Relaxed surfaces of Ta3NbO6 (P-1)

Miller indices refer to the conventional cell with roughly a = 6.7 Å, b = 6.7 Å, c = 6.7 Å, alpha = 73.7°, beta = 73.7°, gamma = 73.7°. A slab's termination, or an adsorbate's site, needn't be the most stable one. Unless it was free, the lattice is the bulk crystal's, which may come from another functional.

A (001) slab (4 Nb, 24 O and 12 Ta atoms), relaxed in r2SCAN:
40
Lattice="6.7299 0 0 -1.8916 6.4465 0 0 0 26.5032" pbc="T T F"
O 1.068 4.514 7.518
O 0.847 0.268 7.795
Ta -0.714 4.7 8.281
O 5.878 2.644 8.547
Ta 5.938 0.685 8.799
O 3.937 5.013 8.838
O 3.999 0.435 9.013
Ta 1.786 4.849 9.284
Nb 1.948 0.541 9.737
O 1.96 2.849 9.948
Nb -0.113 3.195 10.498
O -0.145 0.994 10.621
Ta 4.893 5.294 10.831
O 4.659 3.213 11.258
O 2.725 5.006 11.363
O 2.781 1.021 11.729
Ta 2.884 2.922 11.827
Ta 0.74 5.426 11.888
O 0.877 3.364 12.378
O -1.188 5.653 12.788
O 3.122 3.179 13.715
O 1.057 5.468 14.125
Ta 1.194 3.406 14.616
Ta -0.95 5.91 14.676
O 1.045 1.365 14.774
O -0.791 3.826 15.14
O 4.005 5.619 15.245
Ta 3.77 3.538 15.672
O 3.971 1.391 15.882
Nb 2.047 5.637 16.005
O -0.026 5.983 16.555
Nb 1.877 1.844 16.766
Ta 0.148 3.983 17.219
O -0.173 1.951 17.491
Ta 4.618 1.701 17.705
O 4.726 3.819 17.666
O 2.786 6.188 17.957
Ta 2.648 4.132 18.223
O 2.979 2.117 18.708
O 0.866 4.318 18.985

A (010) slab (4 Nb, 24 O and 12 Ta atoms), relaxed in r2SCAN:
40
Lattice="6.7056 0 0 1.8389 6.4617 0 0 0 26.584" pbc="T T F"
O 2.781 2.263 7.55
O 6.722 0.95 7.944
Ta 2.119 0.621 8.336
O 3.126 5.171 8.723
O 5.873 6.381 8.689
Ta 7.89 5.832 8.887
O 7.425 3.917 9.073
Nb 2.658 3.075 9.305
Ta 6.855 2.08 9.794
O 4.642 2.654 10.009
Ta 3.722 0.788 10.518
O 5.796 0.317 10.607
Nb 3.012 6.118 10.843
O 5.089 5.393 11.304
O 2.782 3.98 11.467
O 6.603 2.922 11.742
Ta 1.813 2.212 11.947
Ta 4.787 3.624 11.858
O 3.84 1.731 12.403
O 1.072 0.438 12.842
O 4.666 3.84 13.742
O 1.898 2.546 14.181
Ta 3.925 2.066 14.638
Ta 0.951 0.654 14.726
O 5.84 1.355 14.842
O 2.956 0.297 15.117
O 2.488 5.346 15.28
Nb 4.565 4.622 15.741
O 6.647 3.961 15.977
Ta 2.016 3.489 16.066
O 1.096 1.623 16.575
Ta 5.588 2.198 16.79
Nb 3.08 1.202 17.279
O 5.019 0.361 17.511
Ta 6.392 4.908 17.697
O 1.703 4.358 17.895
O 4.45 5.569 17.861
Ta 3.619 3.657 18.248
O 5.721 3.327 18.64
O 2.957 2.014 19.034

A (100) slab (4 Nb, 24 O and 12 Ta atoms), relaxed in r2SCAN:
40
Lattice="6.7056 0 0 -1.9126 6.4524 0 0 0 26.5422" pbc="T T F"
O 1.013 4.412 7.537
O 0.834 0.288 7.907
Nb -0.786 4.602 8.288
O 5.783 2.549 8.668
Ta 5.856 0.494 8.848
O 3.819 4.876 8.755
O 3.885 0.37 9.044
Ta 1.709 4.755 9.289
Ta 1.949 0.45 9.762
O 1.864 2.754 9.958
Ta -0.193 3.11 10.488
O -0.062 0.971 10.606
Ta 4.747 5.241 10.811
O 4.589 3.104 11.271
O 2.641 4.902 11.38
O 2.672 0.957 11.693
Ta 2.8 2.871 11.869
Nb 0.637 5.346 11.914
O 0.77 3.245 12.35
O -1.343 5.568 12.799
O 3.035 3.053 13.743
O 0.922 5.376 14.192
Nb 1.055 3.275 14.629
Ta -1.109 5.75 14.673
O 0.932 1.211 14.849
O -0.95 3.72 15.162
O 3.809 5.517 15.271
Ta 3.65 3.38 15.731
O 3.666 1.198 15.936
Ta 1.884 5.511 16.054
O -0.173 5.867 16.584
Ta 1.655 1.719 16.78
Ta -0.017 3.866 17.253
O -0.281 1.799 17.498
Ta 4.453 1.675 17.694
O 4.578 3.745 17.787
O 2.615 6.072 17.874
Nb 2.478 4.019 18.254
O 2.77 1.881 18.635
O 0.679 4.209 19.005
